Relaxed structures: Pm-3m LaAlO3(110) on F-43m InSb(110)

3 cells of LaAlO3(110) on 2 of InSb(110), with [1-11] along [001]; the film is strained by −0.2% and −0.2% in the plane and +0.2% along its normal. The learned potential PET-MAD placed the film on the substrate, for up to three pairs of terminations. DFT then relaxed up to 6 Å on each side of the interface, with the rest of the substrate held and the rest of the film rigid, and the same atoms of each slab alone.

The interface (21 Al, 20 In, 21 La, 63 O and 20 Sb atoms), relaxed in r2SCAN+rVV10:
145
Lattice="0 6.5275 0 -9.2313 0 0 0 0 56" pbc="T T F"
Sb -4.616 5.098 7.549
Sb 0 5.098 7.549
In -6.927 3.734 8.366
In -2.311 3.734 8.366
In -9.225 6.472 10.05
In -4.609 6.472 10.05
Sb -6.917 1.583 10.144
Sb -2.302 1.583 10.144
In -6.923 3.264 12.418
In -2.308 3.264 12.418
Sb -4.616 4.896 12.418
Sb 0 4.896 12.418
In -4.616 0 14.726
In 0 0 14.726
Sb -6.923 1.632 14.726
Sb -2.308 1.632 14.726
In -6.923 3.264 17.034
In -2.308 3.264 17.034
Sb -4.616 4.896 17.034
Sb 0 4.896 17.034
In -4.616 0 19.342
In 0 0 19.342
Sb -6.923 1.632 19.342
Sb -2.308 1.632 19.342
In -6.923 3.264 21.65
In -2.308 3.264 21.65
Sb -4.616 4.896 21.65
Sb 0 4.896 21.65
In -4.616 0 23.958
In 0 0 23.958
Sb -6.923 1.632 23.958
Sb -2.308 1.632 23.958
In -6.899 3.397 26.194
Sb -0.068 4.818 26.196
In -2.39 3.202 26.286
Sb -4.577 4.941 26.28
In -0.14 0.191 28.227
Sb -6.8 1.411 28.217
Sb -2.372 1.694 28.626
In -4.537 6.207 28.797
O -6.602 1.988 30.18
O -0.235 6.06 30.297
O -3.478 3.989 30.365
O -9 2.084 31.328
La -4.326 2.055 31.323
La -1.362 4.151 31.275
Al -1.16 0.813 31.42
O -5.998 4.249 31.446
Al -4.297 5.204 31.43
La -7.367 6.358 31.446
Al -7.386 3.007 31.495
O -2.729 6.341 31.501
O -2.078 2.075 32.573
O -8.264 4.223 32.588
O -5.112 6.42 32.628
O -6.693 2 32.805
O -3.676 4.239 32.893
O -0.443 6.487 32.857
O -1.27 4.193 34.038
La -2.794 6.357 34.044
Al -5.853 0.903 34.072
La -8.976 2.018 34.087
O -4.325 1.983 34.077
Al -2.806 3.097 34.06
La -5.859 4.178 34.094
Al -8.955 5.266 34.056
O -7.364 6.297 34.061
O -1.983 1.971 35.343
O -6.625 1.962 35.435
O -8.172 4.135 35.358
O -5.072 6.312 35.368
O -3.534 4.122 35.475
O -0.445 6.318 35.453
Al -1.254 0.91 36.745
O -8.947 1.998 36.745
La -4.331 1.998 36.745
Al -7.408 3.085 36.745
O -5.87 4.173 36.745
La -1.254 4.173 36.745
Al -4.331 5.261 36.745
La -7.408 6.349 36.745
O -2.793 6.349 36.745
O -6.639 1.998 38.082
O -2.023 1.998 38.082
O -8.178 4.173 38.082
O -3.562 4.173 38.082
O -5.1 6.349 38.082
O -0.485 6.349 38.082
Al -5.87 0.91 39.42
La -8.947 1.998 39.42
O -4.331 1.998 39.42
Al -2.793 3.085 39.42
La -5.87 4.173 39.42
O -1.254 4.173 39.42
Al -8.947 5.261 39.42
O -7.408 6.349 39.42
La -2.793 6.349 39.42
O -6.639 1.998 40.758
O -2.023 1.998 40.758
O -8.178 4.173 40.758
O -3.562 4.173 40.758
O -5.1 6.349 40.758
O -0.485 6.349 40.758
Al -1.254 0.91 42.095
O -8.947 1.998 42.095
La -4.331 1.998 42.095
Al -7.408 3.085 42.095
O -5.87 4.173 42.095
La -1.254 4.173 42.095
Al -4.331 5.261 42.095
La -7.408 6.349 42.095
O -2.793 6.349 42.095
O -6.604 1.95 43.364
O -3.527 4.126 43.364
O -0.45 6.302 43.364
O -1.996 1.963 43.477
O -8.15 4.139 43.477
O -5.073 6.315 43.477
La -8.962 2.015 44.747
La -5.885 4.191 44.747
La -2.808 6.367 44.747
Al -5.868 0.908 44.773
O -4.321 1.983 44.771
Al -2.791 3.084 44.773
O -1.244 4.159 44.771
Al -8.945 5.26 44.773
O -7.398 6.335 44.771
O -6.699 2.087 45.935
O -3.622 4.263 45.935
O -0.544 6.439 45.935
O -2.054 2.043 46.245
O -8.208 4.219 46.245
O -5.131 6.395 46.245
Al -1.165 0.785 47.386
Al -7.319 2.961 47.386
Al -4.242 5.137 47.386
La -4.368 2.049 47.493
La -1.291 4.225 47.493
La -7.445 6.401 47.493
O -9.03 2.116 47.563
O -5.953 4.292 47.563
O -2.876 6.467 47.563
O -6.456 1.738 48.462
O -3.379 3.913 48.462
O -0.302 6.089 48.462

The strained slab of Pm-3m LaAlO3(110) alone (21 Al, 21 La and 63 O atoms), relaxed in r2SCAN+rVV10:
105
Lattice="0 6.5275 0 -9.2313 0 0 0 0 32" pbc="T T F"
O -6.463 1.749 6.955
O -3.386 3.925 6.955
O -0.309 6.101 6.955
La -4.362 2.041 7.893
O -9.029 2.115 7.861
La -1.285 4.217 7.893
O -5.952 4.291 7.861
La -7.439 6.393 7.893
O -2.875 6.467 7.86
Al -1.164 0.783 8.029
Al -7.318 2.959 8.029
Al -4.241 5.135 8.029
O -2.06 2.05 9.149
O -8.215 4.225 9.149
O -5.137 6.402 9.149
O -6.708 2.095 9.483
O -3.63 4.272 9.483
O -0.554 6.447 9.483
Al -5.871 0.912 10.637
O -4.319 1.982 10.632
Al -2.793 3.088 10.637
O -1.242 4.157 10.633
Al -8.948 5.263 10.637
O -7.396 6.333 10.632
La -8.963 2.022 10.661
La -5.886 4.197 10.661
La -2.808 6.373 10.662
O -1.995 1.957 11.925
O -8.148 4.133 11.925
O -5.072 6.309 11.925
O -6.603 1.947 12.053
O -3.526 4.123 12.053
O -0.449 6.299 12.053
Al -1.256 0.913 13.325
O -8.949 2.001 13.325
La -4.333 2.001 13.325
Al -7.41 3.089 13.325
O -5.872 4.177 13.325
La -1.256 4.177 13.325
Al -4.333 5.265 13.325
La -7.41 6.353 13.325
O -2.795 6.353 13.325
O -6.641 2.001 14.662
O -2.025 2.001 14.662
O -8.18 4.177 14.662
O -3.564 4.177 14.662
O -5.102 6.353 14.662
O -0.487 6.353 14.662
Al -5.872 0.913 16
La -8.949 2.001 16
O -4.333 2.001 16
Al -2.795 3.089 16
La -5.872 4.177 16
O -1.256 4.177 16
Al -8.949 5.265 16
O -7.41 6.353 16
La -2.795 6.353 16
O -6.641 2.001 17.337
O -2.025 2.001 17.337
O -8.18 4.177 17.337
O -3.564 4.177 17.337
O -5.102 6.353 17.337
O -0.487 6.353 17.337
Al -1.256 0.913 18.675
O -8.949 2.001 18.675
La -4.333 2.001 18.675
Al -7.41 3.089 18.675
O -5.872 4.177 18.675
La -1.256 4.177 18.675
Al -4.333 5.265 18.675
La -7.41 6.353 18.675
O -2.795 6.353 18.675
O -6.606 1.954 19.944
O -3.529 4.13 19.944
O -0.452 6.306 19.944
O -1.998 1.967 20.057
O -8.152 4.143 20.057
O -5.075 6.318 20.057
La -8.964 2.018 21.327
La -5.887 4.194 21.327
La -2.81 6.37 21.327
Al -5.87 0.912 21.353
O -4.323 1.987 21.351
Al -2.792 3.087 21.353
O -1.246 4.162 21.351
Al -8.947 5.263 21.353
O -7.4 6.338 21.351
O -6.701 2.091 22.515
O -3.624 4.267 22.515
O -0.546 6.442 22.515
O -2.056 2.046 22.825
O -8.21 4.222 22.825
O -5.133 6.398 22.825
Al -1.167 0.789 23.966
Al -7.321 2.965 23.966
Al -4.244 5.141 23.966
O -9.032 2.119 24.142
La -4.37 2.053 24.073
La -1.293 4.229 24.073
O -5.955 4.295 24.142
La -7.447 6.404 24.073
O -2.878 6.471 24.142
O -6.458 1.741 25.041
O -3.381 3.917 25.041
O -0.304 6.093 25.041
